Relaxed point defects in Cs2SnZn3P4 (Ibam)

Each is one defect in a periodic cell, named by the atoms that it adds and removes. Nearby atoms may have rearranged, and its site needn't be the most stable one. Unless it was free, the lattice is the bulk crystal's, which may come from another functional.

One P vacancy (Cs12P23Sn6Zn18, charge +1), relaxed in r2SCAN:
59
Lattice="0 11.5876 0 8.7737 5.7938 -7.551 -8.7737 5.7938 -7.551" pbc="T T T"
P -1.402 10.187 -12.821
P -1.435 15.947 -12.783
P 1.508 18.919 -12.841
Sn 0.257 11.849 -11.619
Zn -0.118 17.623 -11.623
Zn -0.049 8.747 -11.371
Zn -2.913 8.813 -11.41
Sn 2.836 17.365 -11.364
Zn 2.877 8.753 -11.273
Zn -2.781 11.558 -11.35
Sn -2.981 17.35 -11.323
Zn -3.029 14.289 -11.173
Zn 3.236 14.469 -11.059
Zn 2.975 11.339 -11.039
Zn -0.289 14.819 -11.03
P -1.469 18.84 -9.959
P -4.361 10.09 -9.896
P 1.323 10.087 -9.875
P -1.391 13.025 -9.902
P 1.553 15.728 -9.914
P 4.318 18.794 -9.884
P 4.327 12.878 -9.827
P -4.401 15.879 -9.84
Cs -4.371 7.22 -7.593
Cs 1.431 7.2 -7.582
Cs 7.224 7.239 -7.584
Cs -7.347 10.157 -7.573
Cs -1.474 10.157 -7.613
Cs 7.304 13.035 -7.583
Cs -7.298 15.913 -7.582
Cs 4.333 10.102 -7.499
Cs -4.336 13.008 -7.536
Cs 1.47 13.008 -7.529
Cs -1.439 15.936 -7.513
Cs 4.422 15.921 -7.505
P -1.447 7.294 -5.266
P 1.476 4.326 -5.211
P -4.418 4.351 -5.181
P 4.376 7.296 -5.221
P -4.466 10.036 -5.234
P 1.439 10.13 -5.214
P -1.486 13.067 -5.205
P 4.383 13.052 -5.23
Zn -2.723 8.929 -4.02
Zn -0.011 3.018 -3.766
Sn -2.889 5.823 -3.806
Sn 2.977 5.784 -3.773
Zn 0.075 8.556 -3.779
Zn 2.908 8.8 -3.792
Sn -0.025 11.595 -3.765
Zn 2.922 14.358 -3.753
Zn 0.05 5.772 -3.736
Zn -2.971 11.621 -3.745
Zn 2.878 11.583 -3.745
Zn -2.968 14.384 -3.748
P -1.5 4.311 -2.328
P 1.485 7.232 -2.312
P -1.463 10.089 -2.34
P 1.437 13.056 -2.297

One Zn vacancy (Cs12P24Sn6Zn17, charge -2), loosely relaxed in r2SCAN:
59
Lattice="0 11.5876 0 8.7737 5.7938 -7.551 -8.7737 5.7938 -7.551" pbc="T T T"
P 1.366 13.227 -12.82
P -1.563 15.94 -12.797
P 1.428 18.829 -12.761
P -1.385 10.148 -12.749
Zn -0.023 14.634 -11.408
Zn -2.892 8.825 -11.333
Zn 2.944 8.968 -11.316
Zn -2.814 11.59 -11.328
Sn 0.238 11.591 -11.328
Zn 2.948 14.197 -11.345
Zn -2.889 14.355 -11.33
Sn -2.99 17.383 -11.329
Zn -0.041 17.386 -11.325
Sn 2.918 17.381 -11.329
Zn -0.025 20.134 -11.25
P -4.39 10.111 -9.886
P -1.387 13.034 -9.909
P -4.399 15.875 -9.869
P 1.429 15.937 -9.898
P -1.567 18.829 -9.862
P 4.42 18.825 -9.889
P 1.368 9.954 -9.843
P 4.494 13.244 -9.828
Cs 7.279 7.26 -7.558
Cs -7.361 10.181 -7.562
Cs 4.327 10.161 -7.645
Cs -4.342 13.007 -7.56
Cs 1.526 13.017 -7.64
Cs -1.434 15.914 -7.559
Cs -4.446 7.222 -7.464
Cs 1.412 7.204 -7.544
Cs -1.497 10.126 -7.548
Cs 7.338 13.059 -7.549
Cs -7.248 15.956 -7.466
Cs 4.432 15.965 -7.548
P -4.285 4.14 -5.274
P 1.467 4.333 -5.221
P -1.534 7.247 -5.197
P 4.383 7.276 -5.222
P -4.356 10.144 -5.218
P 1.481 10.087 -5.24
P -1.357 13.038 -5.24
P 4.372 13.096 -5.237
Zn -0.015 3.028 -3.78
Sn -3.152 5.795 -3.778
Zn -0.085 5.796 -3.776
Sn 2.937 5.796 -3.778
Zn -0.015 8.563 -3.773
Zn 2.926 8.795 -3.78
Zn -2.914 11.588 -3.782
Sn 0.053 11.589 -3.778
Zn 2.916 11.589 -3.776
Zn -2.888 14.338 -3.835
Zn 2.925 14.386 -3.773
Zn -2.886 8.838 -3.722
P -1.534 4.344 -2.357
P 1.467 7.259 -2.332
P -1.358 10.142 -2.317
P 1.48 13.089 -2.314

One Sn vacancy (Cs12P24Sn5Zn18, charge -4), loosely relaxed in r2SCAN:
59
Lattice="0 11.5876 0 8.7737 5.7938 -7.551 -8.7737 5.7938 -7.551" pbc="T T T"
P -1.443 9.947 -12.844
P 1.454 13.231 -12.833
P -1.498 15.934 -12.75
P 1.5 18.83 -12.745
Zn -2.945 8.887 -11.365
Zn 0.001 8.713 -11.322
Zn 2.964 8.91 -11.309
Zn -1.6 11.573 -11.319
Zn 1.462 11.582 -11.332
Zn -2.935 14.278 -11.308
Zn 2.965 14.261 -11.341
Zn 0 14.451 -11.334
Sn -2.985 17.376 -11.326
Zn -0.013 17.378 -11.326
Sn 2.969 17.38 -11.326
P -4.465 9.961 -9.859
P 1.502 15.927 -9.908
P -4.507 15.976 -9.869
P -1.5 18.824 -9.906
P 4.506 18.783 -9.865
P 1.449 9.941 -9.821
P -1.45 13.221 -9.814
P 4.493 13.233 -9.832
Cs 1.423 7.209 -7.575
Cs -1.483 10.144 -7.64
Cs 4.34 10.164 -7.637
Cs -4.34 13.026 -7.609
Cs 1.497 13.024 -7.649
Cs -1.428 15.957 -7.575
Cs -4.432 7.222 -7.472
Cs -7.346 10.171 -7.53
Cs 7.347 13.01 -7.525
Cs -7.276 15.944 -7.455
Cs 4.434 15.944 -7.493
Cs 7.292 7.233 -7.449
P -4.286 4.152 -5.267
P 1.372 10.096 -5.255
P 1.522 4.362 -5.2
P -1.519 7.238 -5.196
P 4.301 7.428 -5.248
P -4.267 10.188 -5.237
P 4.271 12.994 -5.229
P -1.355 13.095 -5.248
Zn 0.008 3.042 -3.78
Sn -3.115 5.795 -3.775
Zn 0.017 5.795 -3.775
Sn 3.124 5.795 -3.778
Zn 0.008 8.552 -3.771
Zn 2.886 8.832 -3.835
Zn -2.887 11.591 -3.779
Sn -0.004 11.592 -3.774
Zn 2.853 11.593 -3.768
Zn -2.88 14.351 -3.823
Zn -2.879 8.829 -3.728
Zn 2.887 14.351 -3.714
P -1.519 4.351 -2.355
P 1.521 7.226 -2.354
P -1.354 10.087 -2.302
P 1.372 13.089 -2.291

One interstitial P atom (Cs12P25Sn6Zn18, charge +1), loosely relaxed in r2SCAN:
61
Lattice="0 11.5876 0 8.7737 5.7938 -7.551 -8.7737 5.7938 -7.551" pbc="T T T"
P -1.481 10.028 -12.783
P -1.639 16.045 -12.767
P 1.502 18.858 -12.787
P 1.698 12.571 -12.669
P 1.295 14.658 -12.357
Zn -0.102 17.466 -11.475
Zn -2.98 8.787 -11.368
Zn -2.956 11.541 -11.424
Sn 2.984 17.41 -11.367
Zn 2.949 8.77 -11.297
Zn -3.223 14.35 -11.256
Zn 3.501 14.392 -11.288
Sn -3.065 17.452 -11.291
Zn -0.009 20.126 -11.308
Sn -0.035 11.438 -11.246
Zn -0.69 14.699 -11.134
Zn 3.036 11.408 -11.041
P 1.482 15.617 -10.254
P -4.409 10.105 -9.912
P -1.534 12.975 -9.884
P -1.488 18.824 -9.875
P 1.432 9.98 -9.788
P 4.453 12.944 -9.787
P -4.451 15.902 -9.845
P 4.407 18.829 -9.846
Cs -7.295 10.263 -7.875
Cs -4.411 7.242 -7.566
Cs 1.431 7.179 -7.573
Cs -1.481 10.114 -7.576
Cs 1.47 12.996 -7.562
Cs 7.354 13.01 -7.558
Cs -7.282 15.835 -7.603
Cs 4.451 15.914 -7.566
Cs 7.378 7.25 -7.477
Cs 4.35 10.102 -7.531
Cs -4.355 13.011 -7.533
Cs -1.483 15.923 -7.511
P 1.442 4.333 -5.278
P 4.359 7.242 -5.285
P -1.451 7.259 -5.265
P 1.441 10.075 -5.274
P 4.294 13.089 -5.252
P -4.292 4.22 -5.166
P -4.233 10.18 -5.23
P -1.398 13.054 -5.234
Zn -2.639 8.889 -3.909
Zn 0.018 2.991 -3.814
Sn -2.864 5.776 -3.777
Zn 0.034 5.775 -3.803
Sn 2.919 5.78 -3.822
Zn 0.064 8.554 -3.804
Zn 2.842 8.815 -3.779
Sn 0.019 11.567 -3.789
Zn 2.862 11.592 -3.82
Zn -2.87 14.352 -3.767
Zn 2.876 14.385 -3.801
Zn -2.863 11.646 -3.73
P 1.492 7.268 -2.351
P -1.431 4.301 -2.332
P -1.389 10.1 -2.292
P 1.459 13.045 -2.334

One interstitial P atom (Cs12P25Sn6Zn18, charge +3), loosely relaxed in r2SCAN:
61
Lattice="0 11.5876 0 8.7737 5.7938 -7.551 -8.7737 5.7938 -7.551" pbc="T T T"
P -1.47 10.101 -12.777
P 1.344 13.235 -12.808
P 1.439 18.894 -12.77
P -1.445 16 -12.704
P 1.914 20.97 -12.405
Zn 2.985 12.014 -11.579
Zn -3.13 8.913 -11.467
Sn -0.041 11.672 -11.41
Zn -2.959 11.652 -11.273
Zn -2.933 14.405 -11.323
Zn -0.028 14.635 -11.28
Zn 2.881 14.552 -11.324
Sn -2.993 17.428 -11.311
Sn 2.944 17.481 -11.265
Zn -0.405 20.047 -11.322
Zn -0.12 17.239 -10.979
Zn 3.705 9.028 -10.734
P 1.482 9.881 -10.262
P -4.428 10.142 -9.881
P -1.418 13.063 -9.853
P 4.378 13.067 -9.901
P -4.398 15.888 -9.908
P 1.56 15.952 -9.795
P -1.522 18.764 -9.761
P 4.539 18.791 -9.736
Cs -7.4 16.033 -8.014
Cs -4.497 7.267 -7.626
Cs -1.549 10.123 -7.576
Cs -7.339 10.184 -7.61
Cs 1.485 13.033 -7.567
Cs -4.399 13.05 -7.61
Cs 7.329 13.063 -7.592
Cs 1.433 7.238 -7.522
Cs 7.328 7.225 -7.458
Cs -1.501 15.896 -7.5
Cs 4.446 15.923 -7.526
Cs 4.437 10.196 -7.365
P 1.455 4.354 -5.307
P 1.412 10.073 -5.304
P -4.504 10.162 -5.251
P -1.483 13.035 -5.282
P 4.365 13.091 -5.266
P -4.726 4.4 -5.241
P -1.641 7.171 -5.239
P 4.394 7.278 -5.244
Zn -2.872 11.435 -3.984
Zn 0.023 5.828 -3.865
Sn 0.014 11.587 -3.857
Zn 0.143 3.057 -3.792
Sn 2.919 5.803 -3.827
Zn -0.027 8.567 -3.814
Zn -2.987 8.747 -3.833
Zn 2.915 8.805 -3.842
Zn 2.888 11.572 -3.81
Zn 2.893 14.387 -3.821
Sn -2.906 5.718 -3.644
Zn -2.479 14.088 -3.443
P 1.449 7.265 -2.398
P -1.464 10.092 -2.44
P 1.443 13.082 -2.384
P -1.39 4.28 -2.273

One interstitial P atom (Cs12P25Sn6Zn18, charge -1), loosely relaxed in r2SCAN:
61
Lattice="0 11.5876 0 8.7737 5.7938 -7.551 -8.7737 5.7938 -7.551" pbc="T T T"
P 2.59 13.026 -12.858
P 0.492 13.203 -12.946
P -1.582 10.014 -12.756
P 1.48 18.837 -12.82
P -1.573 15.932 -12.735
Zn -3.05 8.785 -11.386
Zn 2.917 8.806 -11.398
Zn -0.026 17.352 -11.388
Sn 2.92 17.354 -11.359
Zn -0.044 20.144 -11.439
Zn -3.002 11.591 -11.287
Zn -3 14.387 -11.265
Sn -2.986 17.438 -11.342
Sn -0.207 11.55 -11.239
Zn -0.221 14.634 -11.16
Zn 3.043 11.566 -11.078
Zn 3.183 14.422 -11.107
P -4.445 10.113 -9.877
P 1.449 10.179 -9.947
P 1.5 15.786 -9.935
P -4.412 15.932 -9.876
P -1.395 18.835 -9.927
P 4.298 18.883 -9.909
P 4.588 13.043 -9.692
P -1.631 13.051 -9.747
Cs -4.121 7.25 -7.877
Cs 7.007 7.215 -7.835
Cs 1.433 7.217 -7.61
Cs 1.479 13.03 -7.572
Cs -7.283 10.039 -7.495
Cs -1.484 10.155 -7.532
Cs 4.37 10.159 -7.516
Cs -4.408 13.041 -7.516
Cs 7.431 13.007 -7.531
Cs -1.431 15.922 -7.545
Cs 4.4 15.913 -7.545
Cs -7.258 16.086 -7.416
P 1.445 10.053 -5.255
P -4.229 4.202 -5.18
P 1.448 4.35 -5.248
P -1.473 7.266 -5.219
P 4.371 7.268 -5.229
P -4.21 10.221 -5.172
P -1.353 13.086 -5.231
P 4.273 13.063 -5.247
Zn 0.019 3.006 -3.788
Zn 0.011 5.796 -3.779
Sn 2.898 5.809 -3.79
Zn 0.011 8.561 -3.774
Zn 2.913 8.807 -3.787
Sn 0.029 11.563 -3.784
Zn 2.885 11.576 -3.798
Zn -2.887 11.67 -3.789
Zn -2.868 14.344 -3.792
Zn 2.855 14.391 -3.787
Sn -2.885 5.781 -3.737
Zn -2.85 8.807 -3.733
P -1.42 4.308 -2.31
P 1.489 7.292 -2.312
P -1.402 10.116 -2.304
P 1.458 13.055 -2.323

One interstitial Cs atom (Cs13P24Sn6Zn18, charge +1), loosely relaxed in r2SCAN:
61
Lattice="0 11.5876 0 8.7737 5.7938 -7.551 -8.7737 5.7938 -7.551" pbc="T T T"
P 1.418 18.834 -12.786
P -1.485 10.033 -12.692
P 1.461 13.04 -12.738
P -1.447 15.934 -12.672
Zn 2.875 8.763 -11.371
Zn 2.913 11.544 -11.378
Sn 2.89 17.322 -11.43
Sn -0.028 11.571 -11.31
Zn -2.95 14.356 -11.27
Zn 2.921 14.352 -11.335
Sn -2.936 17.398 -11.268
Zn -0.035 20.126 -11.289
Zn -2.951 8.798 -11.223
Zn -2.957 11.564 -11.226
Zn -0.008 14.588 -11.247
Zn -0.013 17.387 -11.24
P 4.326 18.774 -9.987
P 1.42 10.09 -9.906
P 4.454 13.129 -9.95
P -4.364 15.872 -9.868
P 1.498 15.904 -9.869
P -4.424 10.085 -9.785
P -1.469 13.045 -9.85
P -1.483 18.849 -9.798
Cs 8.052 6.408 -7.586
Cs -4.46 7.231 -7.553
Cs 1.45 7.208 -7.554
Cs 5.764 8.658 -7.555
Cs -7.385 10.131 -7.551
Cs -1.476 10.096 -7.554
Cs -4.297 12.929 -7.558
Cs -6.978 15.633 -7.56
Cs 4.418 15.933 -7.552
Cs 3.587 10.987 -7.54
Cs 7.33 13.016 -7.547
Cs 1.116 13.365 -7.543
Cs -1.552 16.017 -7.544
P -1.508 7.25 -5.307
P -4.434 10.064 -5.33
P -1.498 13.044 -5.252
P -4.392 4.284 -5.238
P 1.474 4.321 -5.236
P 1.379 10.075 -5.208
P 4.417 13.109 -5.164
P 4.295 7.191 -5.113
Zn -0.016 2.999 -3.865
Zn -0.001 5.83 -3.858
Zn -2.935 8.785 -3.9
Zn -2.962 11.516 -3.877
Sn -2.932 5.781 -3.826
Zn -0.047 8.536 -3.809
Zn 2.914 11.548 -3.764
Sn -0.03 11.588 -3.791
Zn -2.961 14.337 -3.83
Zn 2.92 14.37 -3.764
Sn 2.877 5.737 -3.672
Zn 2.876 8.786 -3.736
P -1.401 4.365 -2.422
P -1.465 10.045 -2.411
P 1.497 13.021 -2.369
P 1.436 7.279 -2.305

One interstitial Zn atom (Cs12P24Sn6Zn19, charge +2), loosely relaxed in r2SCAN:
61
Lattice="0 11.5876 0 8.7737 5.7938 -7.551 -8.7737 5.7938 -7.551" pbc="T T T"
P -1.41 10.151 -12.856
P 1.402 13.161 -12.85
P 1.514 18.873 -12.857
P -1.459 15.893 -12.774
Zn -0.074 20.129 -11.569
Zn -2.919 8.838 -11.409
Zn -2.912 11.605 -11.394
Sn 0.001 11.631 -11.365
Sn -2.921 17.402 -11.368
Zn 0.023 17.425 -11.429
Sn 2.929 17.392 -11.363
Zn 2.929 8.83 -11.346
Zn -2.977 14.366 -11.327
Zn 2.931 14.362 -11.337
Zn -0.199 14.783 -11.055
Zn 2.915 11.65 -10.134
P -1.415 18.884 -9.97
P -4.372 10.136 -9.948
P 1.37 10.085 -9.867
P -1.443 13.07 -9.877
P -4.371 15.916 -9.92
P 1.547 15.866 -9.876
P 4.301 18.915 -9.871
P 4.537 13.132 -9.836
Cs -4.294 7.354 -7.862
Cs -7.407 15.807 -7.856
Cs 1.426 7.204 -7.557
Cs 7.281 7.215 -7.586
Cs -7.334 10.182 -7.638
Cs -1.496 10.155 -7.567
Cs -4.357 13.001 -7.635
Cs 7.355 13.007 -7.557
Cs -1.44 15.961 -7.599
Cs 4.433 15.97 -7.571
Cs 4.426 10.072 -7.392
Cs 1.399 13.107 -7.383
P -4.335 4.208 -5.34
P 1.459 4.324 -5.267
Zn -5.86 5.785 -5.315
P -1.529 7.217 -5.3
P 4.385 7.26 -5.27
P -4.454 10.082 -5.306
P 1.434 10.086 -5.278
P 4.408 13.074 -5.277
P -1.475 13.062 -5.216
Zn -2.848 8.825 -4.03
Zn 0.001 8.538 -3.856
Zn -2.942 11.508 -3.922
Zn 0.07 3.023 -3.767
Sn -2.947 5.732 -3.826
Zn 0.002 5.784 -3.846
Sn 2.931 5.791 -3.836
Zn 2.92 8.805 -3.835
Sn 0 11.568 -3.817
Zn 2.922 11.585 -3.824
Zn 2.943 14.369 -3.824
Zn -2.692 14.153 -3.455
P 1.461 7.245 -2.396
P -1.498 10.084 -2.427
P 1.455 13.055 -2.367
P -1.483 4.32 -2.333

One interstitial Sn atom (Cs12P24Sn7Zn18, charge +4), relaxed in r2SCAN:
61
Lattice="0 11.5876 0 8.7737 5.7938 -7.551 -8.7737 5.7938 -7.551" pbc="T T T"
P -1.454 10.188 -12.888
P 1.387 18.916 -12.86
P -1.468 15.908 -12.79
P 1.787 12.762 -12.685
Zn -0.374 20.078 -11.644
Zn -3.037 8.887 -11.48
Zn -2.966 11.677 -11.508
Sn 2.947 17.47 -11.49
Zn -3.024 14.41 -11.393
Sn -2.942 17.408 -11.37
Zn -0.02 17.431 -11.43
Zn 2.209 8.928 -11.264
Sn -0.056 11.59 -11.312
Zn 3.024 14.432 -11.322
Zn -0.227 14.867 -11.025
Zn 2.76 11.874 -10.47
P 4.232 19.392 -10.223
P -4.384 10.269 -10.024
P 1.633 15.926 -9.956
P -1.44 18.865 -9.952
P -1.454 13.168 -9.945
P -4.414 15.952 -9.918
P 1.319 10.282 -9.653
P 4.528 13.142 -9.695
Cs -4.278 7.63 -8.078
Cs -7.585 15.801 -7.958
Cs -4.389 13.031 -7.719
Cs 1.366 7.229 -7.593
Cs -1.498 10.168 -7.564
Cs 7.331 13.001 -7.574
Cs 4.442 16.009 -7.582
Cs -7.293 10.154 -7.528
Cs -1.521 15.938 -7.537
Cs 7.401 7.251 -7.448
Cs 4.357 10.194 -7.415
Cs 1.424 13.133 -7.409
Sn -5.115 5.345 -5.735
P 4.377 7.305 -5.367
P 1.436 4.342 -5.321
P 1.412 10 -5.297
P -4.444 10.08 -5.313
P 4.385 13.073 -5.295
P -1.74 7.044 -5.195
P -1.419 12.981 -5.227
P -4.265 14.877 -4.489
Zn -2.772 11.328 -4.17
Zn 0 5.8 -3.864
Sn 2.894 5.862 -3.932
Zn 2.925 8.836 -3.859
Zn 2.96 14.425 -3.851
Zn -0.033 8.556 -3.819
Zn -2.94 8.676 -3.829
Sn 0.097 11.546 -3.823
Zn 2.947 11.628 -3.775
Zn 0.269 3.082 -3.688
Sn -2.934 5.624 -3.472
Zn -2.241 14.075 -3.346
P 1.442 7.258 -2.426
P -1.52 10.135 -2.449
P 1.495 13.079 -2.343
P -1.283 4.287 -2.157

One interstitial Sn atom (Cs12P24Sn7Zn18, charge +2), relaxed in r2SCAN:
61
Lattice="0 11.5876 0 8.7737 5.7938 -7.551 -8.7737 5.7938 -7.551" pbc="T T T"
P -1.463 10.116 -12.793
P 1.441 18.87 -12.821
Sn 2.094 9.823 -12.714
P -1.451 15.953 -12.736
P 1.394 13.176 -12.64
Zn -0.352 19.918 -11.612
Zn -3.057 8.86 -11.376
Sn -2.967 17.423 -11.361
Zn -2.989 11.633 -11.278
Sn -0.1 11.63 -11.304
Zn -2.935 14.402 -11.34
Zn -0.022 14.648 -11.258
Zn 2.946 14.639 -11.326
Sn 2.95 17.541 -11.294
Zn -0.084 17.273 -11.097
Zn 2.737 12.179 -10.786
Zn 3.629 8.941 -10.647
P 1.699 10.227 -9.978
P -4.441 10.131 -9.891
P 4.549 13.265 -9.864
P -4.388 15.922 -9.94
P -1.521 18.864 -9.861
P -1.473 13.102 -9.83
P 1.542 16.023 -9.817
P 4.598 18.697 -9.708
Cs -7.428 15.997 -8.355
Cs -4.407 13.021 -7.681
Cs 1.46 7.286 -7.571
Cs -1.523 10.141 -7.593
Cs -7.354 10.162 -7.611
Cs 7.389 13.055 -7.646
Cs -1.428 15.959 -7.588
Cs -4.521 7.178 -7.532
Cs 7.393 7.247 -7.503
Cs 1.47 13.107 -7.474
Cs 4.45 15.952 -7.494
Cs 4.484 10.219 -7.399
P 1.46 4.356 -5.343
P -1.567 7.254 -5.32
P 4.429 7.254 -5.273
P 1.495 10.077 -5.346
P -4.498 10.214 -5.301
P -1.423 13.043 -5.342
P 4.401 13.101 -5.302
P -4.043 3.975 -5.118
Zn -2.929 8.865 -3.967
Zn -2.873 11.557 -3.969
Zn -0.014 5.812 -3.893
Sn 2.911 5.791 -3.868
Zn -0.023 8.565 -3.916
Zn 2.955 8.79 -3.896
Sn 0.047 11.593 -3.937
Zn 2.923 11.599 -3.917
Zn 2.914 14.399 -3.861
Zn 0.073 3.06 -3.845
Sn -2.955 5.824 -3.768
Zn -2.585 14.219 -3.626
P 1.458 7.262 -2.455
P -1.459 10.135 -2.508
P -1.433 4.369 -2.354
P 1.445 13.121 -2.446

P in place of one Cs atom (Cs11P25Sn6Zn18, charge +2), loosely relaxed in r2SCAN:
60
Lattice="0 11.5876 0 8.7737 5.7938 -7.551 -8.7737 5.7938 -7.551" pbc="T T T"
P 0.532 16.63 -13.482
P -1.369 10.048 -12.885
P -1.343 15.92 -12.86
P 1.46 13.051 -12.848
P 1.107 18.511 -12.682
Zn -3.001 11.372 -11.697
Zn 2.961 11.672 -11.543
Zn 3.044 14.353 -11.529
Zn -2.974 20.329 -11.509
Sn 0.006 11.587 -11.39
Zn 0.26 14.655 -11.363
Sn -2.893 17.32 -11.334
Sn 3.016 17.378 -11.3
Zn -0.172 20.152 -11.291
Zn 3.207 9.071 -11.003
Zn -3.204 14.043 -11.005
Zn 0.076 17.561 -10.521
P -4.33 10.122 -10.017
P 4.363 13.067 -9.964
P -1.251 13.295 -9.99
P 1.327 9.954 -9.946
P -4.361 15.857 -9.918
P 4.411 18.921 -9.91
P 1.546 15.962 -9.798
P -1.661 18.881 -9.772
Cs 7.291 13.093 -7.834
Cs 7.464 7.33 -7.672
Cs -4.605 7.42 -7.617
Cs 4.371 10.146 -7.564
Cs -1.511 10.212 -7.594
Cs -4.589 12.86 -7.56
Cs 1.519 13.007 -7.588
Cs -7.252 15.94 -7.62
Cs 4.476 15.934 -7.599
Cs -1.524 15.921 -7.471
Cs 1.48 7.26 -7.432
P -4.4 4.293 -5.259
P 1.499 4.274 -5.292
P 4.405 7.22 -5.256
P -1.485 7.281 -5.302
P -4.393 10.133 -5.257
P 1.473 10.102 -5.315
P -1.455 13.038 -5.313
P 4.486 12.963 -5.312
Zn -2.85 11.586 -3.876
Sn 0.04 11.603 -3.864
Zn 2.924 11.582 -3.876
Zn 2.938 14.349 -3.858
Zn 0.044 3.038 -3.811
Sn -2.912 5.804 -3.85
Zn 0 5.813 -3.796
Sn 2.879 5.772 -3.802
Zn -0.013 8.586 -3.847
Zn -2.867 8.828 -3.819
Zn 2.826 8.818 -3.776
Zn -2.788 14.372 -3.804
P -1.45 4.362 -2.38
P 1.462 7.293 -2.372
P -1.416 10.162 -2.384
P 1.484 13.068 -2.411

P in place of one Cs atom (Cs11P25Sn6Zn18, charge -2), loosely relaxed in r2SCAN:
60
Lattice="0 11.5876 0 8.7737 5.7938 -7.551 -8.7737 5.7938 -7.551" pbc="T T T"
P -1.404 10.121 -12.751
P 1.438 13.111 -12.708
P -1.466 15.997 -12.694
P 1.466 18.869 -12.65
Zn 2.919 8.834 -11.26
Zn -2.889 8.881 -11.28
Sn 0.025 11.611 -11.261
Zn -2.84 11.721 -11.34
Zn -2.87 14.405 -11.278
Zn 0.014 14.651 -11.257
Zn 2.898 11.614 -11.25
Zn 2.86 14.428 -11.219
Sn -2.961 17.421 -11.227
Zn -0.027 17.415 -11.227
Sn 2.92 17.418 -11.221
Zn -0.009 20.19 -11.233
P -4.221 10.355 -9.928
P -4.324 15.789 -9.869
P 1.445 10.117 -9.79
P -1.368 13.145 -9.825
P 4.29 13.097 -9.818
P 1.456 15.972 -9.773
P -1.517 18.921 -9.792
P 4.413 18.914 -9.8
Cs 1.437 7.285 -7.597
Cs 7.531 7.446 -7.589
Cs 7.547 12.853 -7.551
Cs -4.631 7.51 -7.543
Cs -1.509 10.219 -7.517
Cs 4.396 10.198 -7.53
Cs -4.53 12.923 -7.515
Cs 1.484 13.095 -7.475
Cs -1.533 15.996 -7.507
Cs 4.514 15.98 -7.503
Cs -7.299 15.733 -7.309
P 1.466 4.509 -5.374
P -1.578 7.35 -5.284
P 4.46 7.337 -5.274
P 1.421 10.024 -5.325
P -4.433 4.328 -5.211
P -4.408 10.193 -5.138
P -1.365 13.126 -5.103
P 4.298 13.102 -5.12
Zn -0.014 3.199 -3.902
Zn -0.028 5.869 -3.885
Zn 2.927 11.461 -3.904
Zn 2.987 3.008 -3.784
Sn -3.02 5.897 -3.806
Sn 2.957 5.877 -3.848
Zn -0.046 8.548 -3.822
Zn 2.934 8.811 -3.839
Sn -0.039 11.443 -3.783
Zn -3.018 8.823 -3.72
Zn -2.937 14.45 -3.733
Zn -2.939 11.617 -3.647
P -1.539 4.476 -2.408
P 1.476 7.314 -2.401
P -1.524 10.006 -2.296
P 1.426 2.772 -2.056
P 1.593 12.238 -2.088

P in place of one Cs atom (Cs11P25Sn6Zn18, charge +1, atomic moments summing to 0.5 μB), loosely relaxed in r2SCAN:
60
Lattice="0 11.5876 0 8.7737 5.7938 -7.551 -8.7737 5.7938 -7.551" pbc="T T T"
P 0.551 16.811 -13.694
P -1.398 10.069 -12.875
P 1.438 13.072 -12.799
P -1.207 15.925 -12.792
P 1.237 18.655 -12.731
Zn -2.934 11.438 -11.549
Zn 2.949 11.665 -11.509
Zn -2.942 20.347 -11.472
Sn 0.015 11.552 -11.387
Zn 2.945 14.398 -11.393
Sn -2.869 17.358 -11.404
Sn 2.956 17.404 -11.278
Zn -0.133 20.115 -11.311
Zn 0.111 14.568 -11.244
Zn 3.248 9.057 -11.005
Zn -3.188 14.055 -11.002
Zn 0.005 17.418 -10.78
P -4.356 10.088 -9.987
P -4.328 15.875 -9.982
P 1.359 9.94 -9.947
P 4.361 13.037 -9.94
P -1.359 13.099 -9.896
P 4.432 18.897 -9.879
P 1.546 15.919 -9.781
P -1.602 18.852 -9.799
Cs 7.265 13.118 -7.837
Cs -4.615 7.437 -7.581
Cs 7.506 7.4 -7.625
Cs -1.522 10.167 -7.595
Cs -4.605 12.815 -7.555
Cs 1.509 13.013 -7.596
Cs -7.25 15.939 -7.608
Cs 4.486 15.967 -7.583
Cs 1.451 7.225 -7.497
Cs 4.426 10.137 -7.534
Cs -1.52 15.913 -7.524
P -4.392 4.309 -5.264
P 1.497 4.294 -5.301
P -1.505 7.306 -5.295
P 1.46 10.112 -5.335
P 4.471 13.012 -5.326
P -1.455 13.058 -5.31
P 4.391 7.24 -5.248
P -4.418 10.144 -5.21
Sn 0.02 11.598 -3.876
Zn 2.926 11.584 -3.929
Zn 0.055 3.024 -3.832
Sn -2.908 5.809 -3.845
Zn 0.012 5.807 -3.842
Sn 2.904 5.763 -3.804
Zn -0.015 8.582 -3.848
Zn -2.918 8.831 -3.787
Zn 2.831 8.809 -3.823
Zn -2.887 11.599 -3.848
Zn -2.794 14.38 -3.799
Zn 2.95 14.354 -3.848
P -1.439 4.354 -2.394
P 1.466 7.282 -2.389
P -1.407 10.148 -2.385
P 1.495 13.034 -2.429
